Relaxed crystal structures

Ra3NiO5 (I4/mcm), relaxed in r2SCAN+U:
{"group": "I4/mcm", "cell": {"a": 7.479, "c": 11.836}, "sites": [["Ra", "4a", 0, 0, 0.25], ["Ra", "8h", 0.6755, 0.1755, 0], ["Ni", "4b", 0, 0.5, 0.25], ["O", "4c", 0, 0, 0], ["O", "16l", 0.1363, 0.6363, 0.1556]]}

K2NiO3 (C2/c), relaxed in r2SCAN+U:
{"group": "C2/c", "cell": {"a": 9.721, "b": 7.012, "c": 5.262, "beta": 94.73}, "sites": [["K", "8f", 0.159, 0.1479, 0.2128], ["Ni", "4e", 0, 0.5715, 0.25], ["O", "4e", 0, 0.8287, 0.25], ["O", "8f", 0.1213, 0.4562, 0.4919]]}

Rb2NiO3 (C2/c), relaxed in r2SCAN+U:
{"group": "C2/c", "cell": {"a": 10.206, "b": 7.337, "c": 5.327, "beta": 93.95}, "sites": [["Rb", "8f", 0.1599, 0.1506, 0.2211], ["Ni", "4e", 0, 0.5667, 0.25], ["O", "4e", 0, 0.8152, 0.25], ["O", "8f", 0.116, 0.4643, 0.4926]]}

K3Ni2O5 (P-1), relaxed in r2SCAN+U:
{"group": "P-1", "cell": {"a": 9.325, "b": 6.675, "c": 5.305, "alpha": 87.46, "beta": 97.4, "gamma": 99.27}, "sites": [["K", "2i", 0.2016, 0.6989, 0.1751], ["K", "2i", 0.1369, 0.3909, 0.7193], ["K", "2i", 0.3665, 0.0041, 0.7239], ["Ni", "2i", 0.0181, 0.0811, 0.2476], ["Ni", "2i", 0.4961, 0.4953, 0.2496], ["O", "2i", 0.0467, 0.348, 0.2098], ["O", "2i", 0.0992, 0.9072, 0.4866], ["O", "2i", 0.865, 0.9534, 0.0096], ["O", "2i", 0.4551, 0.6646, -0.0084], ["O", "2i", 0.4529, 0.6637, 0.4885]]}

Na3Ni4O8 (C2/m), relaxed in r2SCAN+U:
{"group": "C2/m", "cell": {"a": 10.305, "b": 5.609, "c": 6.243, "beta": 121.51}, "sites": [["Na", "2a", 0, 0, 0], ["Na", "4e", 0.25, 0.25, 0], ["Ni", "2c", 0, 0, 0.5], ["Ni", "2d", 0, 0.5, 0.5], ["Ni", "4f", 0.25, 0.25, 0.5], ["O", "4i", 0.2145, 0, 0.6767], ["O", "4i", 0.2586, 0, 0.3083], ["O", "8j", 0.0095, 0.2485, 0.3074]]}

Ra6Ni2O9 (I4/m), relaxed in r2SCAN+U:
{"group": "I4/m", "cell": {"a": 7.432, "c": 11.87}, "sites": [["Ra", "4e", 0, 0, 0.2409], ["Ra", "8h", 0.6784, 0.1654, 0], ["Ni", "4d", 0, 0.5, 0.25], ["O", "2a", 0, 0, 0], ["O", "16i", 0.1592, 0.6145, 0.1507]]}

Ra3Ni3O8 (P-3m1), relaxed in r2SCAN+U:
{"group": "P-3m1", "cell": {"a": 5.736, "c": 7.598}, "sites": [["Ra", "1b", 0, 0, 0.5], ["Ra", "2d", "1/3", "2/3", 0.8439], ["Ni", "1a", 0, 0, 0], ["Ni", "2d", "1/3", "2/3", 0.2665], ["O", "2d", "1/3", "2/3", 0.4957], ["O", "6i", 0.1638, 0.8362, 0.1702]]}

K4Ni3O7 (C2), relaxed in r2SCAN+U:
{"group": "C2", "cell": {"a": 11.394, "b": 5.278, "c": 7.909, "beta": 104.81}, "sites": [["K", "4c", 0.1677, 0.51, 0.3046], ["K", "4c", 0.1775, 0.5169, 0.8534], ["Ni", "2a", 0, 0.0683, 0], ["Ni", "4c", -0.0037, 0.9602, 0.3341], ["O", "2a", 0, 0.4089, 0], ["O", "4c", 0.1061, 0.0233, 0.2173], ["O", "4c", 0.8834, 1.0222, 0.1248], ["O", "4c", 0.1101, 0.8881, 0.543]]}

Cs4Ni3O7 (C2), relaxed in r2SCAN+U:
{"group": "C2", "cell": {"a": 12.605, "b": 5.762, "c": 8.128, "beta": 108.03}, "sites": [["Cs", "4c", 0.1582, 0.51, 0.3339], ["Cs", "4c", 0.1735, 0.5051, 0.8421], ["Ni", "2a", 0, 0.059, 0], ["Ni", "4c", -0.002, 1.0002, 0.3325], ["O", "2a", 0, 0.3719, 0], ["O", "4c", 0.0989, 0.0222, 0.2218], ["O", "4c", 0.8955, 1.008, 0.1139], ["O", "4c", 0.1014, 0.9873, 0.5526]]}

Ba6Ni2O9 (I4/m), relaxed in r2SCAN+U:
{"group": "I4/m", "cell": {"a": 7.223, "c": 11.635}, "sites": [["Ba", "4e", 0, 0, 0.2416], ["Ba", "8h", 0.6787, 0.1633, 0], ["Ni", "4d", 0, 0.5, 0.25], ["O", "2a", 0, 0, 0], ["O", "16i", 0.1668, 0.612, 0.1486]]}
